Relaxed surfaces of CsLiNi12Sb2O18 (P-1)

Miller indices refer to the conventional cell with roughly a = 5.2 Å, b = 5.2 Å, c = 16.9 Å, alpha = 87.1°, beta = 87.1°, gamma = 120.0°. A slab's termination, or an adsorbate's site, needn't be the most stable one. Unless it was free, the lattice is the bulk crystal's, which may come from another functional.

A (10-1) slab (3 Cs, 3 Li, 36 Ni, 54 O and 6 Sb atoms), relaxed in r2SCAN+U:
102
Lattice="5.213 0 0 -1.736 17.8222 0 0 0 29.6384" pbc="T T F"
O 1.43 15.922 8.371
O 3.253 5.316 8.559
Ni -0.119 14.903 8.69
Ni 1.621 4.529 9.044
O 3.514 13.656 9.103
Ni 1.823 12.565 9.347
Ni 0.719 17.362 9.368
O 0.213 11.551 9.482
O -0.072 3.459 9.553
O -0.919 16.333 9.784
O 0.745 6.022 9.94
Ni 2.57 15.316 9.903
Ni 3.543 2.281 9.956
O 1.975 1.22 10.229
Sb 4.237 5.181 10.193
O 0.796 14.032 10.371
Cs 1.52 8.972 10.563
Sb -0.79 12.698 10.66
O 2.638 3.901 10.787
Li -1.662 17.781 10.848
O 2.713 11.831 10.939
O 1.703 16.741 11.099
Ni 0.872 2.714 11.204
O 3.406 6.509 11.336
Ni -0.011 15.664 11.465
O 4.384 1.668 11.65
Ni 1.651 5.624 11.741
O 3.555 14.39 11.768
Ni 2.645 0.543 12.078
O -0.113 4.461 12.095
Ni 1.809 13.21 12.176
O 0.03 12.313 12.385
O -0.827 17.204 12.543
Ni 3.469 3.245 12.654
O 0.849 7.087 12.85
Ni 2.643 16.114 12.812
O 1.73 2.193 12.978
Ni 4.295 6.162 13.119
O 0.968 14.926 13.324
Ni 0.023 1.021 13.456
O 2.514 5 13.647
Ni -0.818 13.712 13.583
O 1.786 17.671 13.834
Ni 0.861 3.747 14.009
O 2.636 12.791 13.955
O 3.416 7.56 14.274
Ni 0.052 16.63 14.254
O 4.38 2.698 14.384
Sb 1.693 6.749 14.558
O 3.403 15.378 14.66
Li 2.611 1.519 14.819
Cs -0.864 10.431 14.819
O 0.082 5.483 14.978
Sb 1.793 14.112 15.081
O 0.841 0.341 15.255
Ni 3.433 4.231 15.385
O 0.07 13.301 15.365
Ni 2.625 17.114 15.629
O 0.85 8.07 15.683
O 1.699 3.19 15.804
O 0.971 15.861 15.991
Ni 4.303 7.149 16.055
Ni -0.014 2.018 16.182
O 2.517 5.935 16.314
Ni -0.81 14.699 16.519
O 3.491 0.846 16.66
Ni 0.843 4.747 16.826
O 2.637 13.774 16.789
Ni 0.017 17.616 16.985
O 4.313 3.657 17.095
O 3.456 8.548 17.253
Ni 1.676 7.651 17.462
O 3.598 16.4 17.543
Ni 2.577 2.496 17.56
O -0.07 6.472 17.871
Ni 1.835 15.237 17.897
O 0.837 1.371 17.989
Ni 3.497 5.197 18.173
O 0.08 14.352 18.302
Ni 4.35 0.325 18.434
O 1.783 4.12 18.54
O 0.773 9.03 18.7
Li -0.065 3.08 18.79
O 0.848 16.96 18.851
Sb 4.276 8.163 18.979
Cs 1.965 11.889 19.075
O 2.689 6.829 19.268
O 3.247 1.819 19.409
Sb -0.752 15.681 19.445
Ni 1.678 0.758 19.683
Ni 0.916 5.545 19.735
O 2.741 14.839 19.698
O 4.405 4.528 19.854
O -1.655 17.402 20.085
O 3.272 9.31 20.156
Ni 2.767 3.5 20.27
Ni 1.662 8.296 20.291
O -0.029 7.205 20.535
Ni 1.864 16.332 20.594
Ni 3.604 5.958 20.948
O 0.232 15.545 21.079
O 2.055 4.939 21.267

A (-123) slab (5 Cs, 5 Li, 60 Ni, 90 O and 10 Sb atoms, net moment 4 μB), relaxed in r2SCAN+U with the first 72 atoms held:
170
Lattice="9.0242 0 0 3.0292 18.1653 0 0 0 29.6152" pbc="T T F"
Cs 1.507 6.089 12.4
Ni 4.527 15.172 12.399
Li 7.534 15.172 12.4
Ni 10.542 15.172 12.4
O 3.02 13.718 12.691
O 5.99 13.692 12.75
O 9.071 13.717 12.758
O 4.496 3.047 13.047
O 1.524 3.057 13.033
O 7.514 3.064 13.006
Ni 4.507 12.368 13.132
Ni 7.536 12.38 13.104
Ni 10.55 12.368 13.123
O 9.03 10.877 13.317
Ni 6.017 1.805 13.45
Ni 9.023 1.841 13.468
Sb 3.004 1.916 13.495
O 3.107 10.827 13.474
O 5.927 10.812 13.474
O 1.598 0.368 13.733
O 4.417 0.353 13.733
Sb 4.521 9.264 13.712
Ni 7.525 9.339 13.739
Ni 10.531 9.375 13.757
O 7.519 0.303 13.89
Ni 3.018 16.965 14.104
Ni 6.046 16.977 14.075
Ni 9.028 16.977 14.084
O 3.029 8.134 14.16
O 6 8.123 14.175
O 9.034 8.116 14.202
O 10.507 15.628 14.449
O 7.534 15.627 14.517
O 4.563 15.653 14.458
Cs 6.017 5.091 14.808
Li 3.019 14.174 14.808
Ni 6.027 14.174 14.808
Ni 9.036 14.174 14.807
O 7.529 12.72 15.099
O 4.556 12.719 15.166
O 10.5 12.694 15.157
O 3 2.066 15.414
O 6.034 2.059 15.441
O 9.005 2.049 15.455
Ni 3.021 11.382 15.511
Ni 6.035 11.37 15.531
Ni 9.017 11.37 15.54
O 4.515 9.879 15.725
Ni 1.503 0.807 15.858
Ni 4.509 0.843 15.876
Sb 7.513 0.918 15.903
O 7.617 9.829 15.882
O 10.436 9.814 15.882
Ni 3.01 8.341 16.147
Sb 9.03 8.266 16.12
O 2.932 17.521 16.141
O 9.136 17.536 16.141
Ni 6.017 8.377 16.165
O 6.033 17.471 16.298
Ni 4.514 15.979 16.492
Ni 7.528 15.967 16.512
Ni 10.556 15.979 16.483
O 1.485 7.126 16.583
O 4.519 7.119 16.609
O 7.538 7.136 16.568
O 3.019 14.629 16.924
O 5.992 14.631 16.857
O 9.073 14.655 16.866
Cs 1.502 4.093 17.216
Ni 4.522 13.176 17.215
Li 7.529 13.176 17.216
Ni 10.537 13.176 17.216
O 1.523 4.485 7.731
O 4.524 4.58 7.873
O 7.513 4.667 8.131
Ni 6.02 3.552 8.534
Ni 9.037 3.598 8.533
Sb 3.008 3.675 8.571
O 1.613 2.134 9.006
O 4.397 2.131 8.976
O 7.529 2.102 9.124
Ni 9.024 0.639 9.401
Ni 3.003 0.689 9.416
Ni 6 0.696 9.397
O 7.547 17.521 9.741
O 4.566 17.558 9.73
O 10.49 17.554 9.713
Cs 5.899 6.873 9.885
Li 3.023 16.048 10.097
Ni 6.022 16.07 10.093
Ni 9.049 16.078 10.093
O 7.525 14.707 10.326
O 4.572 14.678 10.407
O 10.504 14.674 10.41
O 6.048 3.982 10.518
O 9.002 3.984 10.524
O 3 4.057 10.467
Ni 3.044 13.375 10.726
Ni 6.025 13.361 10.763
Ni 9.013 13.407 10.766
Ni 1.518 2.782 11.014
Ni 4.497 2.815 11.03
Sb 7.527 2.861 11.065
O 4.513 11.89 11.059
O 7.554 11.902 11.091
O 10.514 11.88 11.088
Sb 9.039 10.343 11.228
O 6.094 1.344 11.366
O 8.94 1.325 11.366
Ni 3.043 10.512 11.405
Ni 5.992 10.535 11.415
O 3.02 1.291 11.497
O 1.551 9.199 11.72
O 7.475 9.204 11.679
Ni 4.516 17.943 11.712
Ni 7.534 17.933 11.728
Ni 10.558 17.942 11.708
O 4.526 9.186 11.758
O 3.024 16.62 12.134
O 6.011 16.62 12.073
O 9.061 16.641 12.084
O 3.015 11.728 17.481
O 6.002 11.707 17.531
O 9.053 11.728 17.542
O 1.459 0.983 17.895
O 4.559 0.978 17.937
O 7.508 0.996 17.857
Ni 4.505 10.406 17.907
Ni 7.529 10.414 17.887
Ni 10.547 10.405 17.903
O 9.014 8.891 18.118
O 5.94 8.839 18.249
O 3.094 8.857 18.249
Ni 2.996 17.836 18.21
Ni 9.071 17.812 18.2
Sb 6.024 18.005 18.387
O 7.51 16.445 18.524
O 4.549 16.467 18.527
Sb 4.507 7.321 18.55
Ni 1.492 7.4 18.602
Ni 7.537 7.368 18.585
O 10.55 16.458 18.557
Ni 6.05 14.941 18.849
Ni 2.995 14.972 18.889
Ni 9.038 14.986 18.852
O 9.034 6.125 19.148
O 3.032 6.198 19.091
O 5.986 6.201 19.097
O 4.559 13.673 19.205
O 10.491 13.67 19.208
O 7.539 13.641 19.289
Li 3.016 12.3 19.518
Ni 6.014 12.27 19.522
Ni 9.042 12.277 19.522
Cs 6.135 3.31 19.73
O 4.574 10.794 19.902
O 7.516 10.827 19.874
O 10.497 10.79 19.885
Ni 3.01 9.544 20.214
Ni 6.034 9.486 20.218
Ni 9.031 9.493 20.2
O 4.505 8.08 20.491
O 1.397 8.049 20.609
O 7.637 8.051 20.639
Sb 9.026 6.507 21.044
Ni 2.997 6.584 21.082
Ni 6.014 6.63 21.081
O 4.52 5.516 21.484
O 7.51 5.602 21.742
O 1.487 5.697 21.884

A (2-13) slab (5 Cs, 5 Li, 60 Ni, 90 O and 10 Sb atoms, net moment 4 μB), relaxed in r2SCAN+U with the first 64 atoms held:
170
Lattice="9.0316 0 0 -3.0212 18.1658 0 0 0 29.6044" pbc="T T F"
O -0.048 13.695 12.748
O 3.037 13.694 12.748
O 6.01 13.742 12.7
O 1.487 3.053 13.034
O 4.508 3.07 13.002
O 7.552 3.058 13.022
Ni -1.534 12.374 13.122
Ni 1.493 12.376 13.105
Ni 4.524 12.373 13.124
O 6.01 10.888 13.33
Ni 3.008 1.81 13.439
Ni 6.023 1.848 13.454
Sb 0 1.919 13.49
O 0.088 10.813 13.472
O 2.903 10.812 13.475
O 1.407 0.372 13.726
O 7.623 0.373 13.724
Sb 1.495 9.266 13.709
Ni 4.503 9.338 13.744
Ni -1.514 9.375 13.76
O 4.517 0.297 13.869
Ni 0.007 16.977 14.076
Ni 2.98 16.978 14.074
Ni 6.011 16.975 14.093
O 0.008 8.133 14.165
O 2.974 8.128 14.177
O 6.018 8.115 14.197
O 1.494 15.609 14.498
O -1.479 15.656 14.45
O 4.468 15.657 14.451
Cs 3.005 5.094 14.802
Ni -0.01 14.177 14.802
Ni 2.999 14.177 14.802
Li 6.01 14.177 14.802
O 1.495 12.745 15.106
O -1.479 12.697 15.154
O 4.468 12.698 15.154
O -0.008 2.073 15.408
O 3.036 2.06 15.428
O 6.002 2.056 15.44
Ni 0.009 11.375 15.53
Ni 2.982 11.376 15.528
Ni 6.009 11.379 15.511
O 1.494 9.891 15.736
Ni 7.524 0.813 15.845
Ni 1.507 0.85 15.86
Sb 4.515 0.922 15.895
O -1.612 9.815 15.881
O 4.604 9.816 15.878
Sb 6.011 8.269 16.115
O 0.086 17.541 16.129
O 2.901 17.54 16.132
Ni -0.012 8.34 16.15
Ni 3.002 8.378 16.165
O 6.011 17.466 16.274
Ni -1.535 15.981 16.48
Ni 1.496 15.977 16.499
Ni 4.523 15.98 16.482
O 1.502 7.118 16.603
O 4.524 7.135 16.571
O 7.49 7.13 16.583
O 6.01 14.612 16.904
O -0.048 14.66 16.857
O 3.037 14.658 16.856
O 7.545 4.446 7.713
O 1.508 4.556 7.858
O 4.501 4.653 8.119
Ni 3.007 3.536 8.522
Ni 6.026 3.588 8.518
Sb -0.001 3.639 8.559
O 1.384 2.113 8.968
O 7.648 2.095 9.002
O 4.515 2.088 9.116
Ni 0.002 0.624 9.409
Ni 3.009 0.681 9.398
Ni 6.033 0.688 9.396
O -1.454 17.549 9.724
O 1.498 17.506 9.734
O 4.448 17.545 9.728
Cs 2.843 6.854 9.866
Ni -0.012 16.066 10.101
Ni 3.003 16.067 10.101
Li 6.008 16.053 10.108
O 1.495 14.701 10.33
O -1.452 14.657 10.414
O 4.442 14.656 10.414
O -0.013 4.042 10.45
O 3.038 3.971 10.505
O 5.997 3.972 10.504
Ni 6.011 13.419 10.726
Ni 0.032 13.355 10.759
Ni 2.956 13.358 10.759
Ni 1.487 2.802 11.017
Ni 7.54 2.769 11.005
Sb 4.519 2.858 11.062
O -1.549 11.877 11.088
O 1.494 11.897 11.067
O 4.541 11.88 11.091
Sb 6.011 10.341 11.219
O 3.101 1.335 11.362
O 5.926 1.331 11.37
Ni 0.013 10.508 11.41
Ni 2.978 10.528 11.419
O 0.006 1.279 11.484
O -1.479 9.203 11.722
O 4.459 9.196 11.688
Ni -1.533 17.93 11.708
Ni 1.496 17.928 11.73
Ni 4.523 17.929 11.71
O 1.503 9.189 11.752
O -0.033 16.631 12.085
O 3.023 16.629 12.085
O 6.011 16.588 12.12
Cs 7.492 6.1 12.317
Ni -1.513 15.145 12.413
Li 1.494 15.126 12.419
Ni 4.502 15.145 12.413
Ni -1.513 13.209 17.191
Li 1.495 13.228 17.186
Ni 4.502 13.209 17.191
Cs 7.55 4.088 17.288
O -0.034 11.725 17.519
O 3.022 11.723 17.52
O 6.01 11.766 17.485
O 1.552 0.992 17.916
O 4.508 0.999 17.852
O 7.49 0.985 17.882
Ni -1.534 10.424 17.894
Ni 1.493 10.426 17.875
Ni 4.522 10.424 17.896
O 6.004 8.909 18.121
O 0.084 8.857 18.234
O 2.909 8.853 18.242
Ni 0.011 17.826 18.186
Ni 2.976 17.845 18.194
Sb 6.009 18.013 18.385
Sb 1.491 7.33 18.542
O -1.552 16.473 18.514
O 1.495 16.457 18.538
O 4.538 16.477 18.516
Ni 4.524 7.386 18.587
Ni 7.502 7.419 18.6
Ni 0.033 14.996 18.845
Ni 2.957 14.999 18.845
Ni 6.009 14.935 18.879
O 0.014 6.216 19.1
O 2.973 6.217 19.1
O 6.023 6.146 19.154
O -1.453 13.698 19.191
O 4.441 13.697 19.191
O 1.494 13.653 19.275
Ni -0.014 12.287 19.504
Ni 3.001 12.288 19.504
Li 6.013 12.301 19.496
Cs 3.167 3.334 19.739
O -1.459 10.809 19.876
O 1.491 10.848 19.871
O 4.443 10.805 19.881
Ni -0.023 9.5 20.209
Ni 3.002 9.507 20.207
Ni 6.008 9.564 20.195
O 1.496 8.1 20.489
O 4.626 8.075 20.637
O 7.394 8.093 20.602
Sb 6.011 6.549 21.045
Ni -0.016 6.6 21.087
Ni 3.004 6.652 21.083
O 1.509 5.535 21.486
O 4.502 5.632 21.747
O 7.497 5.742 21.892

A (110) slab (4 Cs, 4 Li, 48 Ni, 72 O and 8 Sb atoms), relaxed in r2SCAN+U with the first 56 atoms held:
136
Lattice="9.0243 0 0 0.0055 16.8696 0 0 0 28.3766" pbc="T T F"
O 2.968 0.492 12.132
O 6.048 0.517 12.133
O 9.019 0.512 12.197
O 1.5 12.485 12.408
Ni 6.017 4.14 12.528
Ni 9.023 4.1 12.527
Sb 3.003 4.219 12.535
O 4.597 12.482 12.575
O 7.416 12.468 12.575
Cs 9.02 7.636 12.892
Ni 1.502 16.071 12.891
Li 4.51 16.071 12.892
Ni 7.518 16.071 12.893
O 1.599 2.804 13.209
O 4.418 2.79 13.209
Sb 6.012 11.053 13.249
Ni 2.998 11.132 13.256
Ni 9.016 11.173 13.257
O 7.515 2.787 13.376
O 9.02 14.76 13.586
O 2.967 14.755 13.651
O 6.047 14.78 13.652
Ni 3.015 1.411 13.98
Ni 6 1.414 13.987
Ni 9.014 1.408 14.013
O 1.486 10.094 14.046
O 4.527 10.097 14.015
O 7.499 10.094 14.005
O 3.015 4.912 14.33
O 6.026 4.912 14.371
O 8.998 4.909 14.362
Ni 1.486 13.595 14.397
Ni 4.511 13.598 14.363
Ni 7.525 13.592 14.39
O 7.478 0.226 14.724
O 1.534 0.251 14.726
O 4.505 0.246 14.79
O 6.01 12.219 15.001
Ni 4.509 3.833 15.12
Ni 1.502 3.874 15.121
Sb 7.513 3.953 15.128
O 0.082 12.216 15.168
O 2.902 12.202 15.167
Cs 4.505 7.37 15.485
Ni 3.004 15.805 15.485
Ni 6.012 15.805 15.484
Li 9.02 15.805 15.485
O 6.108 2.538 15.802
O 8.928 2.524 15.802
Sb 1.497 10.787 15.841
Ni 4.502 10.907 15.85
Ni 7.508 10.866 15.849
O 3 2.521 15.969
O 1.533 14.514 16.245
O 4.506 14.494 16.179
O 7.477 14.489 16.244
O 7.528 2.995 8.427
O 3.021 4.003 8.574
Ni 8.956 1.809 9.044
Ni 6.084 1.855 9.034
Ni 3.015 2.173 9.039
O 0.058 5.4 9.148
O 5.94 5.371 9.166
O 1.602 0.866 9.531
O 4.489 0.778 9.594
O 7.484 0.627 9.695
Sb 7.532 4.505 9.747
Ni 4.494 4.264 9.872
Ni 1.522 4.369 9.853
O 2.988 12.594 10.011
O 9.023 12.586 10.015
Cs 4.748 7.731 10.272
Ni 2.983 16.377 10.345
Ni 6.009 16.31 10.4
Li 8.978 16.289 10.414
O 6.028 3.023 10.701
O 9.023 3.018 10.69
Sb 1.497 11.521 10.687
Ni 4.385 11.529 10.771
Ni 7.627 11.497 10.77
O 3.032 2.969 10.934
O 4.525 15.092 11.037
O 7.429 15.038 11.135
O 1.533 15.142 11.101
O 0.064 10.329 11.337
O 2.94 10.316 11.304
O 5.997 10.545 11.308
Ni 1.481 1.683 11.422
Ni 7.536 1.701 11.436
Ni 4.523 1.667 11.456
O 7.525 5.099 11.652
O 1.538 5.17 11.731
O 4.47 5.17 11.722
Ni 3.008 13.964 11.702
Ni 9.025 13.959 11.664
Ni 5.965 13.965 11.841
Ni 7.559 1.041 16.535
O 2.963 9.836 16.645
Ni 1.492 1.042 16.674
Ni 4.499 1.047 16.713
O 0.031 9.836 16.655
O 5.999 9.907 16.725
Ni 5.989 13.305 16.94
Ni 9.002 13.339 16.921
O 4.436 4.678 17.04
Ni 3.019 13.323 16.955
O 7.528 4.461 17.069
O 1.561 4.69 17.072
O 6.101 16.837 17.242
O 2.973 16.734 17.276
O 9.005 16.784 17.34
O 1.468 12.037 17.443
Ni 0.116 3.477 17.606
Ni 5.897 3.509 17.606
Sb 3.003 3.485 17.69
O 4.501 11.988 17.687
O 7.497 11.983 17.675
Ni 1.523 15.499 18.031
Li 4.553 15.587 17.962
Ni 7.521 15.566 17.977
Cs 8.777 7.275 18.105
O 1.513 2.412 18.366
O 4.502 2.42 18.361
Ni 2.979 10.637 18.524
Ni 0.006 10.742 18.505
Sb 5.993 10.501 18.63
O 6.041 14.379 18.681
O 2.898 14.14 18.845
O 0.011 14.228 18.783
O 4.443 9.606 19.228
O 7.585 9.635 19.211
Ni 1.485 12.833 19.337
Ni 4.568 13.197 19.332
Ni 7.44 13.151 19.342
O 1.479 11.003 19.803
O 5.997 12.011 19.949

A (011) slab (5 Cs, 5 Li, 60 Ni, 90 O and 10 Sb atoms), relaxed in r2SCAN+U:
170
Lattice="5.2087 0 0 1.7469 17.0511 0 0 0 39.149" pbc="T T F"
O 2.195 10.061 8.138
Ni 5.787 10.956 8.486
O 4.067 12.08 8.825
Ni 2.377 13.398 9.07
O 5.93 14.358 9.166
Ni 4.346 15.501 9.468
O 2.761 16.696 9.547
O 4.932 9.613 9.614
Sb 3.206 10.487 9.702
Ni 4.565 0.558 9.758
O 2.876 1.905 9.931
O 4.75 4.048 9.939
Ni 1.148 3.025 9.968
O 1.619 11.836 10.125
Ni 5.071 13.011 10.377
O 3.406 14.131 10.606
Cs 5.86 6.821 10.678
Li 1.736 15.283 10.758
O 5.279 16.45 10.988
Ni 1.868 0.528 11.124
O 2.408 9.36 11.07
O 5.318 1.738 11.246
Sb 3.725 3.129 11.285
Ni 5.859 10.288 11.326
O 2.008 4.022 11.416
O 4.113 11.474 11.518
Ni 2.5 12.749 11.864
O 5.997 13.83 12.101
Ni 4.344 15.045 12.296
O 2.693 16.268 12.498
Ni 4.445 0.311 12.613
O 2.826 1.653 12.666
O 5.103 9.029 12.685
Ni 3.333 9.979 12.76
Ni 1.08 2.879 12.882
O 4.513 3.792 12.933
O 1.572 11.209 13.141
Ni 5.13 12.508 13.332
O 3.407 13.59 13.474
Ni 1.74 14.815 13.713
O 5.283 16.062 13.873
Ni 1.808 0.07 14.087
O 2.486 8.799 14.142
O 0.164 1.37 14.306
Ni 3.614 2.617 14.341
Sb 5.98 9.661 14.291
O 1.853 3.568 14.575
O 4.369 10.992 14.557
Ni 2.565 12.258 14.783
O 6.089 13.37 14.974
Cs 3.496 6.066 15.111
Li 4.349 14.566 15.199
O 2.605 15.786 15.368
Ni 6.127 16.898 15.542
O 5.136 8.558 15.623
O 2.581 1.125 15.721
Ni 3.389 9.53 15.802
Sb 0.97 2.466 15.9
O 1.614 10.74 15.918
O 4.462 3.33 16.018
Ni 5.17 12.029 16.234
O 3.431 13.099 16.467
Ni 1.744 14.335 16.632
O 5.266 15.562 16.867
Ni 3.53 16.65 16.987
O 0.126 0.925 17.092
O 2.562 8.305 17.16
Ni 6.015 9.252 17.285
Ni 3.561 2.146 17.379
O 1.802 3.091 17.52
O 4.235 10.481 17.599
Ni 2.571 11.793 17.746
O 6.04 12.87 17.865
Ni 4.349 14.093 18.103
O 2.661 15.333 18.265
Ni 6.126 16.387 18.496
O 5.133 8.071 18.636
O 2.72 0.626 18.772
Sb 3.418 8.934 18.769
Ni 0.942 1.853 18.861
O 1.797 10.273 18.99
O 4.405 2.818 19.059
Ni 5.195 11.542 19.196
O 3.502 12.651 19.379
Cs 0.874 5.325 19.574
Li 1.747 13.851 19.574
O 5.201 15.05 19.77
Ni 3.508 16.159 19.953
O 2.551 7.832 20.09
O 5.159 0.377 20.159
Ni 6.013 8.797 20.288
Sb 3.537 1.716 20.38
O 4.236 10.023 20.377
O 1.823 2.579 20.513
Ni 2.577 11.314 20.653
O 6.042 12.368 20.884
Ni 4.354 13.608 21.046
O 2.663 14.831 21.284
Ni 6.131 15.908 21.403
O 2.721 0.169 21.55
O 5.153 7.559 21.629
Ni 3.395 8.504 21.77
Ni 0.941 1.398 21.864
O 4.394 2.345 21.989
O 1.621 9.725 22.057
Ni 5.173 11.051 22.162
O 3.437 12.139 22.282
Ni 1.75 13.366 22.517
O 5.272 14.602 22.682
Ni 3.533 15.672 22.915
O 2.494 7.32 23.131
Sb 5.986 8.184 23.249
O 1.88 16.961 23.231
Ni 3.567 1.12 23.347
O 4.375 9.525 23.428
O 1.82 2.092 23.526
Ni 2.575 10.803 23.607
O 6.098 11.915 23.781
Li 4.354 13.135 23.95
Cs 3.46 4.584 24.038
O 2.614 14.331 24.175
Ni 6.138 15.443 24.366
O 5.103 7.082 24.574
O 4.334 16.709 24.592
Ni 3.342 8.033 24.808
O 1.583 9.279 24.843
Sb 0.976 0.989 24.858
O 4.47 1.851 25.007
Ni 5.148 10.58 25.062
O 3.42 11.639 25.276
Ni 1.754 12.887 25.436
O 5.296 14.111 25.675
Ni 3.573 15.193 25.817
O 1.922 16.492 26.008
O 2.443 6.858 26.216
Ni 5.876 7.771 26.267
Ni 3.623 0.671 26.389
O 1.853 1.621 26.464
O 4.13 8.997 26.483
Ni 2.511 10.339 26.536
O 6.01 11.433 26.651
Ni 4.359 12.656 26.852
O 2.705 13.871 27.048
Ni 6.203 14.952 27.285
O 4.59 16.227 27.631
O 4.947 6.628 27.733
Ni 1.097 0.362 27.823
Sb 3.231 7.521 27.864
O 1.638 8.912 27.903
Ni 5.088 10.122 28.025
O 4.548 1.29 28.079
O 3.424 11.251 28.161
Li 1.758 12.418 28.391
Cs 1.096 3.829 28.471
O 5.297 13.57 28.543
Ni 3.632 14.691 28.772
O 1.875 15.866 29.024
O 2.205 6.602 29.209
Ni 5.808 7.625 29.181
O 4.08 8.745 29.218
Sb 3.75 0.163 29.447
Ni 2.391 10.092 29.391
O 2.024 1.036 29.535
O 5.942 11.005 29.602
Ni 4.357 12.2 29.681
O 2.772 13.344 29.983
Ni 6.326 14.303 30.079
O 4.635 15.621 30.324
Ni 2.915 16.745 30.663
O 4.76 0.589 31.011

A (1-11) slab (3 Cs, 3 Li, 36 Ni, 54 O and 6 Sb atoms), relaxed in r2SCAN+U with the first 39 atoms held:
102
Lattice="5.213 0 0 0.8792 17.3784 0 0 0 29.5423" pbc="T T F"
Ni 1.743 3.928 12.4
O 2.603 10.179 12.547
O 3.498 4.854 12.638
Li 3.49 16.206 12.593
Ni 4.358 11.105 12.785
O 4.392 0.018 12.912
Ni 0.894 1.057 13.195
O 0.937 12.296 13.204
Ni 2.628 13.584 13.436
O 2.56 2.283 13.612
Ni 4.354 3.498 13.844
O 4.381 14.616 13.762
O 5.251 9.793 13.997
Ni 0.886 15.815 14.045
O 0.884 4.45 14.125
Sb 1.754 10.639 14.211
O 2.603 16.971 14.391
Ni 3.469 0.67 14.631
O 3.378 11.931 14.56
Cs 4.356 6.93 14.771
Ni 5.243 13.191 14.911
O 0.121 1.929 14.983
O 1.774 14.268 15.151
Sb 1.745 3.222 15.331
O 2.615 9.41 15.417
O 3.46 4.068 15.545
Ni 3.492 15.424 15.497
Ni 4.357 10.363 15.698
O 5.21 16.623 15.78
O 0.939 11.577 15.93
Ni 0.87 0.277 16.106
O 2.561 1.564 16.339
Ni 2.604 12.804 16.348
O 4.319 13.842 16.631
Ni 4.354 2.756 16.757
O 5.214 9.006 16.904
Li 0.888 15.033 16.95
O 0.895 3.682 16.995
Ni 1.756 9.933 17.142
O 5.509 11.482 8.143
Ni 1.909 12.372 8.546
O 1.983 1.154 8.717
Ni 3.555 2.107 9.008
O 3.618 13.458 8.964
Ni 5.309 14.743 9.255
O 5.166 3.383 9.373
Ni 1.672 4.457 9.57
O 2.769 10.961 9.586
O 1.723 15.722 9.554
O 3.275 5.503 9.691
Sb 4.498 11.817 9.727
Ni 3.372 16.991 9.751
O 4.314 0.708 10.15
Ni 0.863 1.76 10.242
O 0.868 13.123 10.233
Cs 1.858 8.126 10.314
Ni 2.67 14.33 10.586
O 2.693 3.069 10.685
O 4.359 15.43 10.827
Sb 4.295 4.4 10.9
O 5.281 10.617 11.038
O 0.796 5.276 11.132
Ni 0.882 16.581 11.164
Ni 1.831 11.539 11.318
O 1.736 0.376 11.504
O 3.581 12.712 11.644
Ni 3.477 1.445 11.793
Ni 5.213 13.951 12.015
O 5.158 2.75 12.058
O 1.697 14.993 12.337
O 2.677 16.239 17.273
Ni 4.372 17.318 17.484
O 3.572 11.111 17.557
Ni 5.225 12.415 17.725
O 5.12 1.142 17.976
O 1.753 13.465 18.069
Ni 1.678 2.329 18.205
Ni 3.492 14.678 18.339
O 2.709 8.584 18.431
O 3.431 3.254 18.526
Sb 4.428 9.443 18.633
O 5.24 15.787 18.743
O 0.834 10.806 18.895
Cs 1.609 5.721 19.011
Ni 1.733 16.913 18.981
Ni 2.627 12.016 19.222
O 2.626 0.728 19.329
O 4.347 13.159 19.523
Ni 0.925 14.266 19.713
Sb 4.244 2.051 19.798
O 5.443 8.37 19.877
O 0.753 2.908 19.972
Ni 1.846 9.366 19.987
O 2.717 15.465 20.08
O 3.578 10.477 20.191
Ni 4.34 16.569 20.288
Ni 5.219 11.702 20.519
O 5.115 0.391 20.597
O 1.563 12.768 20.823
Ni 1.62 1.512 21
Li 3.062 13.848 20.956
O 3.252 2.341 21.414
